Relaxed structures: amorphous SiO2/HfO2 with an oxide layer of 75% Li and 25% Be

Each slab has the added oxide between SiO2 below and HfO2 above. Learned potentials melted, quenched and relaxed it. DFT then relaxed only its middle, for up to 12 steps.

A slab (Be2Hf24Li6O101Si24), relaxed in r2SCAN:
157
Lattice="10.5 0 0 0 10.5 0 0 0 28" pbc="T T F"
O 4.412 6.795 5.499
O 7.144 5.593 5.601
O 6.762 8.245 5.639
O 9.366 8.758 5.647
O 7.743 0.365 5.833
O 1.712 7.989 5.829
O 1.966 5.513 6.035
Si 6.051 6.814 6.014
O 9.973 4.476 6.082
Si 2.872 6.86 6.22
Si 7.913 9.271 6.228
O 7.751 3.126 6.378
Si 8.308 4.665 6.404
O 5.55 1.588 6.509
Si 0.274 8.526 6.467
Si 7.18 1.645 6.708
Si 0.908 4.649 6.941
O 0.64 10.018 6.958
O 3.124 0.401 7.06
O 1.903 3.441 7.464
Si 4.538 0.977 7.627
O 5.881 6.712 7.626
O 10.245 7.582 7.667
O 8.402 5.485 7.801
O 3.268 7.054 7.798
Si 1.796 0.036 7.93
O 7.734 9.245 7.877
O 4.245 4.676 8.002
O 7.498 1.3 8.286
O 0.429 5.288 8.374
Si 4.544 6.226 8.384
Si 3.195 3.532 8.476
Si 9.655 6.299 8.452
O 5.365 10.351 8.477
O 4.045 2.17 8.585
O 1.057 1.199 8.824
Si 6.973 10.341 8.835
O 2.264 9.379 8.975
Si 0.872 2.512 9.82
O 9.947 3.129 9.78
O 2.273 3.531 9.828
O 4.956 6.244 9.934
O 9.305 6.588 9.997
O 7.165 10.142 10.397
Si 2.711 9.381 10.507
O 3.953 8.387 10.775
O 3.24 0.355 10.871
Li 8.749 3.256 11.11
Si 4.38 6.893 11.286
Li 5.687 9.419 11.256
O 1.167 2.093 11.403
O 1.555 8.91 11.539
Li 8.279 0.551 11.616
Li 2.799 3.485 11.593
O 3.106 5.958 11.624
Si 9.533 6.755 11.58
O 9.494 8.365 11.887
O 4.332 2.399 12.056
O 0.496 6.236 12.065
Si 3.757 0.921 12.305
O 5.468 7.216 12.437
O 8.384 6.047 12.463
Si 0.29 9.085 12.517
O 10.428 0.169 12.633
O 8.519 2.151 12.643
Si 1.918 5.801 12.729
Si 0.942 1.429 12.814
O 4.774 10.268 12.844
O 5.819 4.572 12.983
Be 5.01 3.315 13.106
O 1.866 4.243 13.113
O 2.425 0.98 13.319
Hf 6.777 6.062 13.6
O 0.281 2.405 14.001
O 2.379 6.681 13.979
O 0.466 8.618 14.044
Si 8.996 2.264 14.151
Be 1.342 3.654 14.41
O 4.695 2.894 14.522
Hf 5.23 9.307 14.583
O 6.594 7.857 14.691
O 6.201 0.566 14.868
O 8.451 3.549 14.961
O 8.868 0.916 15.08
Li 9.906 9.816 15.149
O 3.381 9.114 15.193
Si 5.235 1.75 15.409
Hf 1.742 7.869 15.391
O 1.771 4.092 15.782
O 7.084 5.736 15.91
O 4.084 1.088 16.336
O 0.682 6.559 16.418
O 8.655 9.139 16.456
O 0.858 9.467 16.534
O 6.246 2.294 16.602
O 6.066 9.305 16.642
Hf 7.746 0.453 16.785
Hf 7.631 3.946 16.815
Hf 7.341 7.592 16.786
O 1.405 1.891 17.002
Hf 2.542 0.008 17.197
Si 2.061 3.403 17.173
O 8.681 2.23 17.308
O 3.323 8.694 17.665
O 3.557 3.434 17.764
O 8.996 4.654 17.93
Hf 0.003 5.877 18.135
O 8.982 7.307 18.093
Hf 10.204 8.98 18.173
Hf 10.312 1.848 18.336
Hf 5.014 2.159 18.329
O 9.114 0.184 18.39
Hf 5.023 9.269 18.384
O 1.085 3.925 18.459
O 6.193 7.469 18.506
O 6.392 0.485 18.626
O 6.308 3.832 18.637
Li 5.363 5.555 18.593
O 3.801 0.5 18.737
O 1.099 0.228 18.772
O 1.028 7.519 18.834
O 5.198 2.16 20.398
O 10.452 2.158 20.374
O 5.197 5.659 20.397
O 10.451 5.657 20.374
O 5.197 9.158 20.398
O 10.45 9.157 20.374
O 2.48 2.151 20.583
O 7.725 2.161 20.582
O 2.479 5.653 20.581
O 7.724 5.658 20.582
O 2.48 9.154 20.584
O 7.722 9.159 20.584
Hf 1.365 0.403 20.862
Hf 6.61 0.41 20.879
Hf 1.365 3.903 20.859
Hf 6.61 3.908 20.88
Hf 1.365 7.404 20.859
Hf 6.61 7.407 20.88
Hf 3.945 2.152 21.981
Hf 9.202 2.158 21.962
Hf 3.944 5.653 21.979
Hf 9.202 5.657 21.962
Hf 3.945 9.152 21.981
Hf 9.201 9.157 21.962
O 10.493 0.407 22.33
O 10.496 3.904 22.33
O 10.494 7.408 22.329
O 2.797 0.402 22.402
O 5.24 0.406 22.354
O 8.054 0.411 22.397
O 2.797 3.903 22.397
O 5.241 3.906 22.355
O 8.056 3.91 22.398
O 2.797 7.402 22.398
O 5.241 7.404 22.354
O 8.055 7.407 22.396

A slab (Be2Hf24Li6O101Si24), relaxed in r2SCAN:
157
Lattice="10.5 0 0 0 10.5 0 0 0 27" pbc="T T F"
O 4.008 6.889 5.042
O 0.987 2.714 5.18
O 1.86 5.415 5.168
O 1.375 8.033 5.226
O 0.278 0.039 5.372
O 5.607 4.732 5.412
O 6.736 7.254 5.427
Si 2.464 6.873 5.639
O 9.162 8.438 5.58
Si 5.41 6.345 5.736
O 5.872 1.86 5.763
Si 0.933 4.253 5.801
O 9.908 4.815 5.907
Si 0.179 8.973 5.879
Si 1.073 1.298 6.032
O 6.916 9.828 6.025
Si 6.163 3.413 6.229
O 7.766 3.491 6.248
Si 7.649 8.38 6.218
O 2.594 0.757 6.253
Si 6.219 0.589 6.76
Si 8.824 4.387 7.048
O 1.383 4.031 7.331
O 5.21 6.527 7.335
O 2.664 7.051 7.259
O 4.829 0.07 7.456
O 0.377 8.959 7.477
O 0.527 1.597 7.561
Si 3.307 0.58 7.708
O 5.564 3.476 7.73
O 8.032 5.595 7.727
O 7.77 8.082 7.828
O 7.292 1.156 7.872
Si 3.836 6.4 8.186
O 3.392 2.081 8.33
Si 0.557 3.048 8.31
O 9.531 3.603 8.288
O 3.46 4.846 8.308
Si 4.21 3.451 8.594
O 2.446 10.055 8.67
Si 7.963 6.82 8.814
Si 0.98 9.39 8.931
Si 7.153 1.17 9.534
O 4.059 7.215 9.539
O 1.181 2.897 9.782
O 9.266 6.883 9.795
O 1.137 8.042 9.832
O 6.698 6.784 9.868
O 0.135 10.399 9.869
O 5.687 0.952 10.029
O 0.976 5.448 9.996
O 8.088 10.444 10.107
O 7.895 2.557 10.154
O 4.512 3.429 10.157
Si 0.264 6.838 10.463
Si 5.264 6.929 10.576
Li 4.864 10.077 10.634
Si 1.079 4.091 10.864
Si 9.434 10.463 10.988
O 4.883 5.62 11.414
Si 8.738 2.829 11.507
Si 4.199 4.123 11.541
O 10.123 3.835 11.608
O 5.088 8.255 11.568
O 2.504 4.146 11.745
O 9.452 1.4 11.861
O 0.401 6.739 12.093
O 9.548 9.436 12.173
O 4.952 3.428 12.747
O 7.841 3.502 12.677
Be 6.392 3.938 13.116
Li 10.036 8.092 13.093
Si 4.492 8.21 13.098
O 3.724 6.789 13.418
O 3.531 9.486 13.359
Li 9.957 0.221 13.59
Li 9.695 4.24 13.562
Li 2.158 2.83 13.819
Hf 1.727 6.42 13.767
O 1.419 0.72 13.881
O 1.064 4.577 14.021
O 1.23 8.409 14.021
O 5.773 7.931 14.063
O 6.251 5.093 14.191
Si 2.102 9.783 14.18
Be 5.29 6.32 14.357
O 2.338 6.228 15.68
O 10.199 6.174 15.692
O 10.055 10.272 15.7
O 2.242 2.843 15.789
O 7.432 2.793 15.847
O 10.205 2.877 15.848
O 2.265 9.911 15.799
O 7.379 10.013 15.842
O 4.946 2.809 15.929
O 5.122 6.406 15.942
O 4.892 10.03 15.948
Hf 6.188 4.435 16.145
Hf 1.035 4.563 16.144
Hf 6.113 8.407 16.096
Hf 0.992 1.178 16.17
Hf 6.275 1.157 16.371
Li 1.11 8.184 16.413
O 7.817 7.864 16.98
O 7.821 4.848 17.237
Hf 8.943 9.886 17.267
Hf 3.572 2.86 17.427
Hf 8.874 2.908 17.364
Hf 3.587 6.387 17.406
Hf 9.177 6.443 17.373
Hf 3.542 9.848 17.473
O 2.447 1.111 17.649
O 2.491 4.638 17.631
O 2.582 8.082 17.622
O 7.761 1.145 17.724
O 10.27 1.173 17.845
O 5.022 4.606 17.845
O 5.097 8.217 17.845
O 10.215 8.217 17.835
O 4.996 1.171 17.93
O 10.293 4.603 17.855
O 3.869 2.901 19.532
O 9.119 2.904 19.521
O 3.869 6.4 19.532
O 9.123 6.406 19.518
O 3.865 9.908 19.533
O 9.119 9.915 19.518
O 1.151 2.905 19.724
O 6.397 2.902 19.726
O 1.151 6.402 19.72
O 6.397 6.405 19.718
O 1.148 9.906 19.725
O 6.395 9.905 19.719
Hf 0.034 1.157 20.006
Hf 5.28 1.154 20.015
Hf 0.036 4.653 20.003
Hf 5.283 4.653 20.012
Hf 0.038 8.154 20.001
Hf 5.282 8.154 20.013
Hf 2.62 2.901 21.118
Hf 7.874 2.903 21.108
Hf 2.619 6.399 21.116
Hf 7.873 6.405 21.103
Hf 2.618 9.903 21.119
Hf 7.872 9.905 21.104
O 1.473 1.155 21.539
O 3.916 1.153 21.494
O 6.726 1.152 21.537
O 9.168 1.157 21.481
O 3.917 4.649 21.488
O 1.472 4.654 21.539
O 6.728 4.657 21.534
O 9.167 4.655 21.474
O 1.475 8.151 21.534
O 3.917 8.152 21.488
O 6.729 8.156 21.532
O 9.17 8.157 21.471

A slab (Be2Hf24Li6O101Si24), relaxed in r2SCAN:
157
Lattice="10.5 0 0 0 10.5 0 0 0 27" pbc="T T F"
O 7.545 0.778 5.003
O 10.329 0.141 5.119
O 1.851 8.677 5.231
O 4.796 1.503 5.347
O 2.401 5.958 5.448
O 2.276 0.732 5.497
O 6.737 3.185 5.515
Si 8.825 0.057 5.731
O 4.416 7.71 5.732
O 8.548 8.969 5.726
Si 6.364 1.635 5.76
Si 1.202 10.078 5.824
O 6.147 5.694 5.926
Si 2.773 7.508 5.884
O 2.776 3.269 6.007
Si 3.366 1.736 6.114
Si 2.027 4.667 6.416
O 0.393 4.509 6.463
Si 6.69 4.343 6.627
O 9.346 6.672 6.667
Si 5.548 6.995 6.688
Si 8.456 7.984 6.992
O 8.212 4.478 7.17
O 6.854 7.806 7.2
O 8.913 0.657 7.263
O 6.475 1.238 7.342
Si 9.656 5.201 7.278
O 0.888 9.844 7.414
O 2.497 7.604 7.484
O 3.584 1.217 7.629
O 5.593 3.934 7.769
O 2.55 5.073 7.904
O 4.798 6.534 8.048
Si 7.773 1.135 8.325
O 9.142 8.653 8.296
Si 3.217 6.475 8.394
Si 0.05 9.358 8.717
O 10.115 5.268 8.826
O 7.571 2.567 9.05
Si 3.616 1.015 9.23
Si 5.973 3.081 9.195
Li 6.662 8.735 9.301
O 7.581 0.016 9.472
O 1.049 8.405 9.48
O 5.046 1.74 9.598
O 3.344 9.927 9.742
O 10.134 0.02 9.774
O 2.416 1.898 9.814
O 3.175 7.111 9.889
Si 2.471 8.574 10.251
O 5.865 4.119 10.374
O 1.484 4.306 10.421
Si 0.065 5.104 10.44
Si 8.772 0.057 10.65
O 6.287 7.92 10.84
Li 5.671 6.154 10.917
Si 1.929 2.859 11.017
O 9.456 4.112 11.129
O 8.675 1.476 11.409
O 0.288 6.435 11.382
O 0.614 2.159 11.631
O 8.386 9.337 11.569
O 2.015 8.518 11.793
Be 6.114 3.944 11.908
Si 9.639 2.712 11.972
O 3.123 2.979 12.085
Si 6.915 8.669 12.088
O 5.997 5.318 12.513
Li 7.248 1.041 12.632
Si 0.977 7.444 12.556
O 6.101 9.986 12.702
O 6.43 2.725 12.791
Li 4.891 1.316 12.878
O 10.254 8.278 13.283
O 9.285 2.904 13.516
O 7.3 7.926 13.477
Si 2.986 3.145 13.75
O 1.841 6.749 13.699
O 1.429 3.022 14.108
O 3.659 4.545 14.179
O 4.654 7.317 14.223
O 10.375 0.344 14.278
O 3.817 1.883 14.296
Hf 5.431 5.533 14.338
Li 8.588 6.675 14.323
O 7.57 0.879 14.496
Hf 7.427 2.847 14.622
Si 10.219 9.286 14.615
Hf 6.767 9.574 14.719
O 7.374 5.069 15.057
Hf 0.127 2.094 15.274
Hf 3.024 7.186 15.306
O 0.944 8.738 15.504
O 8.775 9.064 15.457
Be 4.642 1.802 15.617
O 5.322 0.337 15.672
O 5.703 3.092 15.719
O 10.164 5.557 15.874
O 8.896 2.949 16.084
O 3.442 8.845 16.27
O 4.532 5.753 16.359
O 6.237 8.5 16.377
O 1.204 3.232 16.684
O 1.068 0.789 16.768
Hf 8.491 4.938 16.872
O 3.919 2.068 17.109
Hf 1.071 5.192 17.233
Li 6.072 6.692 17.212
O 1.904 7.012 17.151
O 8.054 6.857 17.328
Hf 4.891 9.853 17.282
Hf 4.832 4.002 17.402
Hf 1.492 9.098 17.396
Hf 8.23 8.75 17.584
Hf 2.112 2.001 17.945
O 6.607 4.67 18.017
O 10.086 9.429 18.039
O 2.956 4.378 18.141
O 9.99 4.765 18.241
O 6.74 10.031 18.183
O 3.007 10.305 18.205
O 1.355 3.295 19.777
O 4.857 3.295 19.775
O 8.359 3.297 19.773
O 1.349 8.546 19.77
O 4.858 8.545 19.77
O 8.368 8.547 19.77
O 1.356 0.573 19.964
O 4.857 0.57 19.966
O 8.359 0.573 19.961
O 1.354 5.821 19.966
O 4.855 5.82 19.967
O 8.356 5.822 19.962
Hf 3.103 4.705 20.26
Hf 6.606 4.706 20.257
Hf 10.104 4.704 20.257
Hf 3.104 9.959 20.253
Hf 6.609 9.958 20.251
Hf 10.107 9.954 20.255
Hf 1.356 2.039 21.359
Hf 4.857 2.042 21.357
Hf 8.359 2.04 21.355
Hf 1.353 7.293 21.354
Hf 4.856 7.292 21.353
Hf 8.358 7.292 21.353
O 3.106 3.335 21.733
O 6.608 3.334 21.728
O 10.102 3.332 21.731
O 3.102 8.585 21.721
O 6.609 8.585 21.721
O 10.107 8.584 21.733
O 3.106 0.893 21.781
O 6.608 0.893 21.78
O 10.106 0.889 21.782
O 3.105 6.146 21.782
O 6.606 6.144 21.78
O 10.103 6.141 21.782

A slab (Be2Hf24Li6O101Si24), relaxed in r2SCAN:
157
Lattice="10.5 0 0 0 10.5 0 0 0 27" pbc="T T F"
O 3.939 5.173 5.08
O 6.318 6.711 5.057
O 8.316 8.392 5.235
O 1.421 1.264 5.311
O 9.181 1.003 5.377
O 1.202 4.577 5.375
O 3.978 0.631 5.512
O 5.67 9.144 5.544
O 0.269 9.429 5.512
O 8.992 4.563 5.574
O 10.44 6.802 5.583
O 6.534 1.057 5.736
Si 5.37 5.598 5.749
Si 6.825 8.054 5.818
Si 0.126 0.5 5.894
O 6.305 4.277 5.905
Si 9.786 8.22 5.942
Si 2.709 4.539 5.968
Si 10.389 5.257 6.056
Si 5.329 0.082 6.186
Si 2.78 1.459 6.18
O 3.137 3.019 6.265
Si 7.97 1.132 6.458
Si 7.769 4.099 6.563
O 8.038 2.604 7.094
O 4.993 6.322 7.149
O 2.613 5.385 7.352
O 7.034 8.044 7.447
O 0.086 0.824 7.507
O 9.595 8.329 7.557
O 8.042 10.459 7.57
O 2.591 0.856 7.681
O 10.423 5.112 7.691
O 5.168 0.045 7.809
O 7.86 4.992 7.913
Si 8.206 8.943 8.136
Si 3.793 6.082 8.192
Si 1.27 0.757 8.608
O 3.224 7.49 8.724
Si 9.235 4.966 8.783
Si 4.738 0.118 9.388
O 4.632 5.583 9.479
O 0.811 9.934 9.492
O 1.54 1.916 9.695
O 9.081 6.33 9.687
O 8.301 8.938 9.682
O 3.445 9.737 9.747
O 9.467 3.75 9.847
O 4.264 1.543 9.992
Li 7.897 0.378 10.184
Si 3.358 8.194 10.177
O 6.031 10.002 10.219
O 3.218 3.805 10.265
Si 2.884 2.263 10.568
Si 8.671 7.592 10.593
Si 4.45 4.69 10.804
O 5.911 4.001 11.038
Si 0.069 9.731 10.964
O 9.428 0.363 11.126
O 2.233 7.647 11.158
O 4.678 8.007 11.194
O 7.213 7.553 11.309
O 9.968 8.216 11.313
Si 6.108 8.806 11.446
Si 9.272 3.604 11.469
O 7.941 2.642 11.931
O 8.399 4.94 11.96
O 2.527 2.181 12.119
Si 7.031 4.038 12.183
O 4.079 5.336 12.219
O 1.136 10.008 12.155
Li 0.104 1.221 12.256
O 0.047 3.148 12.306
O 6.371 9.553 12.804
Be 1.577 3.089 12.86
Hf 2.93 6.893 12.86
Li 8.078 0.729 12.996
O 1.356 5.729 13.128
O 6.374 4.359 13.643
O 9.92 0.625 13.981
Hf 1.077 9.846 14.144
O 4.614 6.983 14.197
Li 5.593 8.667 14.221
Be 5.224 5.58 14.28
O 2.215 8.118 14.332
Li 10.262 2.564 14.376
O 1.573 3.466 14.383
O 2.511 0.484 14.6
Si 1.285 5.073 14.599
O 7.528 1.597 14.847
Hf 6.434 3.107 15.38
O 2.676 5.535 15.39
O 10.477 5.38 15.479
O 4.69 2.238 15.696
O 5.144 4.939 15.704
O 10.253 9.299 15.736
Hf 8.992 0.476 15.882
O 4.806 9.153 15.867
O 9.891 2.21 16.103
Hf 3.259 7.597 16.124
Hf 3.664 0.442 16.259
Hf 3.335 3.744 16.451
O 2.363 9.402 16.82
O 2.44 1.888 16.994
O 7.436 10.265 16.996
O 7.023 3.805 17.115
O 1.605 7.1 17.219
O 6.911 7.217 17.225
O 1.633 4.168 17.435
Hf 0.177 5.62 17.485
Hf 6.02 9.039 17.539
Hf 0.57 2.367 17.632
Hf 5.95 5.555 17.57
Hf 0.533 8.889 17.553
O 4.429 7.197 17.825
O 10.119 0.347 17.914
O 4.643 0.144 18.034
O 4.383 4.101 18.04
O 9.733 3.893 18.122
O 9.742 7.365 18.055
Li 7.068 2.282 18.329
O 0.506 2.081 19.676
O 5.757 2.082 19.678
O 0.507 5.591 19.674
O 5.757 5.587 19.678
O 0.508 9.088 19.675
O 5.757 9.088 19.678
O 3.229 2.091 19.872
O 8.479 2.092 19.872
O 3.23 5.591 19.872
O 8.478 5.591 19.87
O 3.229 9.09 19.871
O 8.481 9.089 19.871
Hf 4.345 0.341 20.161
Hf 9.595 0.341 20.159
Hf 4.344 3.841 20.164
Hf 9.592 3.842 20.161
Hf 4.344 7.342 20.161
Hf 9.595 7.341 20.159
Hf 1.759 2.088 21.26
Hf 7.009 2.088 21.262
Hf 1.758 5.59 21.26
Hf 7.009 5.59 21.262
Hf 1.759 9.089 21.26
Hf 7.011 9.089 21.261
O 0.465 0.341 21.632
O 5.717 0.341 21.634
O 0.466 3.842 21.63
O 5.716 3.84 21.636
O 0.465 7.342 21.632
O 5.716 7.344 21.634
O 2.906 0.34 21.685
O 8.157 0.34 21.684
O 2.906 3.84 21.688
O 8.157 3.842 21.688
O 2.906 7.34 21.686
O 8.158 7.338 21.686

A slab (Be2Hf24Li6O101Si24), relaxed in r2SCAN:
157
Lattice="10.5 0 0 0 10.5 0 0 0 28" pbc="T T F"
O 1.486 5.811 5.482
O 2.027 2.975 5.738
O 1.448 0.438 5.776
O 0.643 8.482 5.839
O 9.312 0.175 6.157
O 3.98 1.221 6.153
O 10.128 4.132 6.235
Si 1.259 4.335 6.195
O 6.756 0.891 6.319
Si 1.515 7.2 6.391
O 5.111 9.277 6.4
Si 0.287 9.986 6.398
Si 2.407 1.551 6.472
O 3.102 7.544 6.605
Si 5.26 0.381 6.724
Si 8.188 0.898 7.131
Si 4.492 8.036 7.283
O 7.865 5.227 7.412
O 8.543 2.497 7.458
Si 9.067 4.085 7.49
O 5.612 6.841 7.479
O 1.867 4.511 7.699
O 0.76 6.857 7.797
O 0.387 9.993 8.021
O 2.063 1.444 8.102
O 5.217 0.581 8.325
Si 6.961 6.324 8.277
O 8.077 10.421 8.476
Si 0.943 5.465 8.618
O 10.018 4.666 8.741
O 7.754 7.709 8.71
O 4.125 8.691 8.74
Si 0.948 0.635 9.022
Si 4.861 9.972 9.433
Si 7.774 9.148 9.47
O 10.231 1.578 9.602
O 6.591 5.402 9.577
O 8.051 3.134 10.01
O 1.615 5.93 9.965
O 6.267 9.394 10.031
O 1.702 0.096 10.324
Li 2.389 8.635 10.258
Si 6.9 4.148 10.578
O 8.865 8.901 10.631
Si 9.169 2.144 10.745
O 4.072 10.456 10.695
O 5.515 3.369 10.911
Si 2.831 0.705 11.421
O 3.526 4.996 11.407
O 3.152 2.296 11.472
Si 2.277 6.043 11.46
O 8.343 1.034 11.552
O 10.01 3.029 11.845
Si 4.156 3.564 11.799
O 2.594 7.593 11.763
Li 9.883 5.054 11.853
O 7.57 4.666 11.96
Si 9.039 8.444 12.203
O 6.272 6.93 12.345
O 1.14 5.509 12.416
O 8.859 6.809 12.421
O 0.002 8.818 12.696
O 2.414 10.483 12.747
O 5.609 0.041 12.881
Si 7.471 6.003 12.876
O 7.804 9.141 13.014
Hf 7.419 0.707 13.321
Hf 5.68 8.604 13.292
O 4.545 3.687 13.374
Si 9.987 3.059 13.536
Hf 1.804 8.771 13.603
Be 0.558 5.683 13.796
O 8.542 2.44 13.991
O 10.017 4.598 13.953
O 0.702 2.205 14.132
O 3.786 8.489 14.058
O 7.449 5.531 14.441
O 6.134 1.985 14.688
Si 4.701 2.774 14.745
O 1.124 6.852 14.687
Li 4.427 0.157 14.836
O 3.385 1.863 14.83
O 5.47 6.873 14.883
Li 4.151 5.473 15.033
O 8.13 0.166 15.15
O 5.848 9.239 15.256
O 1.622 9.868 15.295
Be 4.637 8.121 15.4
Si 6.843 6.449 15.68
Hf 1.557 1.507 15.776
Hf 7.917 2.13 16.016
O 4.741 3.782 16.025
O 7.947 7.592 15.958
O 2.708 5.44 16.221
Si 1.348 6.308 16.258
O 9.901 1.624 16.471
Hf 7.478 9.409 16.602
O 3.859 0.158 16.672
O 0.186 5.314 16.747
O 3.867 7.839 16.669
O 8.129 3.859 16.93
O 1.774 3.003 17.137
O 6.232 6.109 17.183
O 1.215 7.61 17.239
Hf 2.431 9.242 17.153
O 6.786 0.985 17.296
Hf 3.443 3.969 17.578
O 1.363 0.337 17.745
Hf 9.777 4.15 18.03
O 6.127 9.036 18.053
Hf 5.022 0.462 18.213
Li 7.139 4.85 18.25
O 8.98 9.445 18.151
Hf 10.019 0.607 18.259
Hf 4.947 7.366 18.261
Li 9.965 7.366 18.342
O 4.069 2.251 18.608
O 3.794 5.684 18.699
O 9.123 2.297 18.808
O 8.868 5.681 18.771
O 3.686 9.204 18.8
O 5.012 0.489 20.372
O 10.258 0.498 20.36
O 5.016 3.991 20.369
O 10.26 3.996 20.363
O 5.016 7.483 20.375
O 10.263 7.492 20.364
O 2.485 0.484 20.556
O 7.731 0.499 20.564
O 2.485 3.983 20.558
O 7.733 4.001 20.569
O 2.489 7.482 20.563
O 7.734 7.495 20.567
Hf 3.601 2.235 20.849
Hf 8.847 2.248 20.848
Hf 8.846 9.248 20.847
Hf 3.603 5.732 20.853
Hf 8.849 5.747 20.853
Hf 3.601 9.235 20.854
Hf 1.011 0.486 21.944
Hf 1.013 3.984 21.947
Hf 1.014 7.484 21.948
Hf 6.263 0.494 21.957
Hf 6.262 3.994 21.959
Hf 6.264 7.491 21.962
O 4.968 2.243 22.326
O 10.219 2.244 22.32
O 4.965 5.735 22.334
O 10.217 5.742 22.326
O 4.965 9.241 22.333
O 10.216 9.247 22.318
O 2.161 2.232 22.37
O 7.411 2.245 22.379
O 2.158 5.731 22.372
O 7.411 5.747 22.385
O 2.156 9.234 22.371
O 7.408 9.245 22.376

A slab (Be2Hf24Li6O101Si24), relaxed in r2SCAN:
157
Lattice="10.5 0 0 0 10.5 0 0 0 28" pbc="T T F"
O 3.78 10.468 5.443
O 1.109 0.936 5.521
O 9.047 0.356 5.732
O 6.567 9.819 5.701
O 8.426 7.992 5.86
Si 2.573 0.771 6.202
Si 8.095 9.594 6.233
Si 10.237 1.318 6.356
O 10.096 2.97 6.367
O 6.473 6.124 6.358
Si 5.128 10.182 6.367
O 3.135 2.263 6.541
O 8.878 5.301 6.605
Si 7.968 6.648 6.715
O 5.051 3.951 6.886
O 5.435 1.147 7.048
Si 4.541 2.48 7.337
Si 9.962 4.317 7.329
O 4.681 8.892 7.252
Si 5.628 5.337 7.509
O 0.673 5.413 7.608
O 2.347 10.496 7.638
O 8.275 9.634 7.846
O 10.433 0.871 7.911
O 2.32 7.533 8.027
O 4.578 6.407 8.117
O 7.896 7.128 8.284
Si 3.906 7.888 8.265
Si 0.96 6.769 8.502
O 10.276 7.886 8.49
Si 1.273 0.52 8.742
O 6.603 4.826 8.707
O 9.624 3.639 8.775
Si 8.754 8.41 8.798
O 4.354 2.448 8.943
O 1.746 2.061 9.075
Li 8.852 0.728 9.513
O 4.144 8.495 9.725
Si 3.045 2.567 9.912
O 1.195 6.256 10.037
O 8.816 9.221 10.17
O 1.13 10.289 10.155
Si 9.429 3.514 10.386
Si 6.659 4.53 10.362
O 2.792 4.066 10.463
O 8.239 4.586 10.72
O 9.033 2.025 10.766
O 3.162 1.376 11.027
O 5.997 3.236 11.145
O 0.283 4.002 11.111
Si 1.559 4.992 11.066
O 5.889 5.716 11.116
Si 4.256 8.839 11.291
Si 2.109 0.217 11.431
O 7.173 7.841 11.45
O 5.29 10.065 11.482
Si 8.356 8.883 11.696
O 2.788 9.299 11.798
Si 6.084 6.876 12.194
O 4.628 7.578 12.194
Li 0.825 7.428 12.267
O 7.779 10.264 12.293
Li 8.293 1.672 12.425
O 1.82 5.7 12.469
O 9.583 8.417 12.574
O 1.337 0.681 12.733
Si 5.834 3.05 12.822
Si 6.2 10.408 12.796
O 6.255 1.476 13.093
O 4.383 3.236 13.427
O 7.099 3.839 13.49
O 6.644 6.59 13.665
O 9.998 5.124 13.852
O 5.852 9.359 13.934
O 0.957 7.8 14.157
Si 1.622 0.492 14.334
Be 3.266 3.025 14.475
Hf 8.212 5.244 14.456
Hf 1.39 5.624 14.588
Hf 9.79 8.822 14.625
Be 2.327 8.228 14.664
O 0.136 0.181 14.839
O 2.619 9.737 14.83
O 2.56 1.629 14.961
O 2.537 4.18 15.131
O 3.033 6.984 15.12
O 8.534 7.241 15.174
O 8.086 9.878 15.236
Hf 6.641 8.127 15.379
O 8.504 4.457 16.247
O 5.735 6.603 16.266
O 0.444 5.872 16.414
O 4.986 9.142 16.539
Hf 3.468 0.133 16.636
O 4.604 1.739 16.626
O 10.14 8.918 16.714
Hf 3.906 7.116 16.944
Li 9.379 7.072 16.991
O 9.296 1.962 17.051
Hf 8.597 10.365 17.096
Li 3.324 3.862 17.26
O 7.533 8.53 17.393
Si 8.607 3.43 17.459
O 2.581 8.659 17.456
O 1.756 0.53 17.683
O 2.849 5.747 17.841
O 1.673 3.427 18.003
O 7.148 3.324 18.084
O 7.039 0.445 18.161
Hf 0.984 5.357 18.205
Hf 0.533 1.942 18.311
Hf 5.613 2.033 18.307
Hf 0.837 8.981 18.303
Hf 5.91 9.123 18.399
O 9.715 3.844 18.646
Li 5.936 5.042 18.589
O 9.939 0.063 18.782
O 4.511 0.18 18.75
O 4.591 3.638 18.822
O 10.418 7.189 18.752
O 4.848 7.429 18.793
O 0.639 1.962 20.437
O 5.892 1.963 20.443
O 0.642 5.458 20.435
O 5.891 5.464 20.443
O 0.641 8.96 20.437
O 5.894 8.959 20.441
O 3.366 1.965 20.639
O 8.612 1.964 20.631
O 3.365 5.466 20.637
O 8.614 5.466 20.63
O 3.364 8.967 20.639
O 8.616 8.963 20.631
Hf 4.48 0.215 20.93
Hf 9.729 0.215 20.919
Hf 4.481 3.717 20.928
Hf 9.729 3.714 20.917
Hf 4.478 7.217 20.929
Hf 9.73 7.214 20.918
Hf 1.893 1.964 22.023
Hf 7.146 1.962 22.025
Hf 1.892 5.462 22.023
Hf 7.148 5.464 22.024
Hf 1.891 8.963 22.025
Hf 7.148 8.961 22.025
O 0.6 0.214 22.392
O 5.854 0.213 22.4
O 8.295 0.213 22.446
O 0.599 3.715 22.391
O 5.853 3.717 22.4
O 8.293 3.714 22.443
O 0.599 7.214 22.392
O 5.852 7.219 22.399
O 8.296 7.213 22.448
O 3.04 0.215 22.454
O 3.041 3.715 22.451
O 3.038 7.215 22.452
